Relaxed surfaces of Sc3Se4 (C2/m)

Miller indices refer to the conventional cell with roughly a = 12.8 Å, b = 3.8 Å, c = 6.7 Å, beta = 101.2°. A slab's termination, or an adsorbate's site, needn't be the most stable one. Unless it was free, the lattice is the bulk crystal's, which may come from another functional.

A (001) slab (6 Sc and 8 Se atoms), relaxed in r2SCAN:
14
Lattice="3.8421 0 0 1.9211 6.3918 0 0 0 26.268" pbc="T T F"
Se 3.842 2.512 7.469
Sc 1.921 4.013 8.416
Se 3.842 5.882 8.987
Sc 3.842 1.247 9.83
Se 1.921 2.955 10.803
Sc 3.842 4.778 11.572
Se 3.842 0.126 12.258
Se 3.842 3.725 14.01
Sc 1.921 5.465 14.696
Se 1.921 0.895 15.465
Sc 3.842 2.603 16.438
Se 1.921 4.36 17.281
Sc 3.842 6.229 17.852
Se 3.842 1.338 18.799

A (31-1) slab (12 Sc and 16 Se atoms), relaxed in r2SCAN:
28
Lattice="7.6907 0 0 3.7448 7.6485 0 0 0 23.1521" pbc="T T F"
Se 1.767 2.026 7.049
Se 5.786 1.931 7.423
Se 5.616 5.673 7.425
Se 9.634 5.719 7.43
Sc 7.664 3.862 7.64
Sc 0.055 0.073 7.661
Sc 3.749 3.714 7.692
Se 0.07 0.032 10.243
Sc 5.755 1.911 10.175
Se 7.65 3.839 10.227
Sc 9.555 5.737 10.182
Sc 5.761 5.762 10.207
Se 7.652 7.639 10.229
Se 3.798 3.797 10.27
Se 1.973 1.876 12.925
Se 5.826 1.918 12.883
Se 5.716 5.724 12.923
Se 9.553 5.682 12.909
Sc 7.607 7.601 12.945
Sc 3.868 3.803 12.977
Sc 3.813 7.626 12.97
Sc 1.959 1.852 15.512
Sc 5.874 2 15.46
Sc 9.568 5.641 15.491
Se 4.007 0.041 15.727
Se 3.837 3.783 15.729
Se 11.425 7.644 15.722
Se 7.856 3.689 16.103

A (201) slab (12 Sc and 16 Se atoms), relaxed in r2SCAN:
28
Lattice="3.8421 0 0 1.9211 10.0821 0 0 0 30.4538" pbc="T T F"
Se 3.842 0.402 7.448
Se 1.921 6.856 8.127
Sc 3.842 8.855 8.2
Sc 3.842 5.256 9.161
Se 1.921 3.349 9.402
Sc 3.842 1.431 9.904
Se 3.842 9.723 10.612
Se 3.842 5.938 11.607
Sc 1.921 4.087 12.142
Se 3.842 2.196 12.57
Sc 1.921 0.362 13.21
Se 1.921 8.563 13.651
Sc 3.842 6.678 14.186
Se 1.921 4.843 14.692
Se 1.921 1.073 15.761
Sc 1.921 9.321 16.268
Se 3.842 7.435 16.803
Sc 1.921 5.555 17.244
Se 3.842 3.72 17.884
Sc 1.921 1.83 18.312
Se 1.921 10.061 18.847
Se 1.921 6.275 19.842
Sc 3.842 4.485 20.55
Se 1.921 2.567 21.051
Sc 3.842 0.66 21.293
Sc 1.921 7.144 22.253
Se 3.842 9.142 22.327
Se 3.842 5.514 23.006

A (101) slab (12 Sc and 16 Se atoms), relaxed in r2SCAN:
28
Lattice="3.8421 0 0 0 15.512 0 0 0 23.0666" pbc="T T F"
Se 1.921 5.773 7.113
Se 1.921 2.061 7.336
Se 1.921 13.848 7.397
Se 1.921 9.434 7.466
Sc 0 0.102 7.653
Sc 0 3.962 7.701
Sc 0 7.668 7.747
Sc 1.921 13.65 10.041
Sc 1.921 9.752 10.091
Sc 1.921 2.07 10.193
Se 0 3.979 10.227
Se 0 11.702 10.158
Se 0 0.092 10.255
Se 0 7.845 10.31
Se 1.921 1.982 12.84
Se 1.921 5.869 12.811
Se 1.921 13.627 12.757
Sc 0 3.891 12.873
Se 1.921 9.771 12.908
Sc 0 7.822 13.026
Sc 0 11.721 12.975
Sc 1.921 13.805 15.32
Sc 1.921 1.998 15.366
Sc 1.921 5.858 15.414
Se 0 12.039 15.601
Se 0 3.899 15.731
Se 0 7.624 15.669
Se 0 0.188 15.953
